Relaxed crystal structures

AlSe4Cl4 (Pca21), relaxed in HSE06:
{"group": "Pca2_1", "cell": {"a": 14.864, "b": 10.537, "c": 14.938}, "sites": [["Al", "4a", 0.1143, 0.2293, 0], ["Al", "4a", 0.2221, 0.7441, 0.1775], ["Se", "4a", -0.0062, 0.2227, 0.3033], ["Se", "4a", 0.0019, 0.7887, -0.0056], ["Se", "4a", 0.0339, 0.4361, 0.2926], ["Se", "4a", 0.0378, 0.423, 0.5165], ["Se", "4a", 0.0995, 0.9615, 0.3881], ["Se", "4a", 0.136, 0.1084, 0.4986], ["Se", "4a", 0.1285, 0.1162, 0.2797], ["Se", "4a", 0.1435, 0.4432, 0.4027], ["Cl", "4a", 0.0239, 0.7549, 0.5431], ["Cl", "4a", 0.0852, 0.7449, 0.2276], ["Cl", "4a", 0.1316, 0.322, 0.8749], ["Cl", "4a", 0.1495, 0.0321, -0.0142], ["Cl", "4a", 0.2004, 0.6069, 0.7503], ["Cl", "4a", 0.1992, 0.3094, 0.1017], ["Cl", "4a", 0.2197, 0.9283, 0.7006], ["Cl", "4a", 0.2168, 0.6956, 0.0386]]}

AsN9 (P21/c), relaxed in HSE06:
{"group": "P2_1/c", "cell": {"a": 7.659, "b": 12.774, "c": 7.622, "beta": 99.05}, "sites": [["As", "4e", 0.2355, 0.0635, 0.4307], ["N", "4e", 0.0364, 0.2022, 0.5802], ["N", "4e", 0.0417, 0.1101, 0.539], ["N", "4e", -0.0232, 0.7138, 0.3808], ["N", "4e", 0.2876, 0.0164, 0.915], ["N", "4e", 0.3504, 0.1952, 0.4331], ["N", "4e", 0.3256, 0.0126, 0.7788], ["N", "4e", 0.3876, 0.7744, 0.3707], ["N", "4e", 0.375, 0.0045, 0.6347], ["N", "4e", 0.4861, 0.2086, 0.5372]]}

CaHf4N6 (Cmcm), relaxed in HSE06:
{"group": "Cmcm", "cell": {"a": 3.179, "b": 10.596, "c": 16.536}, "sites": [["Ca", "4c", 0, 0.1533, 0.25], ["Hf", "8f", 0, 0.1025, 0.641], ["Hf", "8f", 0, 0.3681, 0.5482], ["N", "4a", 0, 0, 0], ["N", "4c", 0, 0.8159, 0.25], ["N", "8f", 0, 0.2661, 0.0788], ["N", "8f", 0, 0.4728, 0.6536]]}

Hg2CdSe3 (Cc), relaxed in HSE06:
{"group": "Cc", "cell": {"a": 7.552, "b": 13.079, "c": 7.556, "beta": 109.5}, "sites": [["Hg", "4a", 0, 0.0831, 0], ["Hg", "4a", -0.0003, 0.2504, 0.5002], ["Cd", "4a", 0.4993, 0.0834, 0.4995], ["Se", "4a", 0.3735, 0.4164, 0.1245], ["Se", "4a", 0.3756, 0.0825, 0.126], ["Se", "4a", 0.3754, 0.2496, 0.6247]]}

Hg2CdSe3 (Imm2), relaxed in HSE06:
{"group": "Imm2", "cell": {"a": 13.08, "b": 4.364, "c": 6.163}, "sites": [["Cd", "2a", 0, 0, 0], ["Hg", "4c", 0.3335, 0, -0.0012], ["Se", "2b", 0, 0.5, 0.2469], ["Se", "4c", 0.1661, 0, 0.7499]]}

CdSe (F-43m), relaxed in HSE06:
{"group": "F-43m", "cell": {"a": 6.145}, "sites": [["Cd", "4a", 0, 0, 0], ["Se", "4c", 0.25, 0.25, 0.25]]}
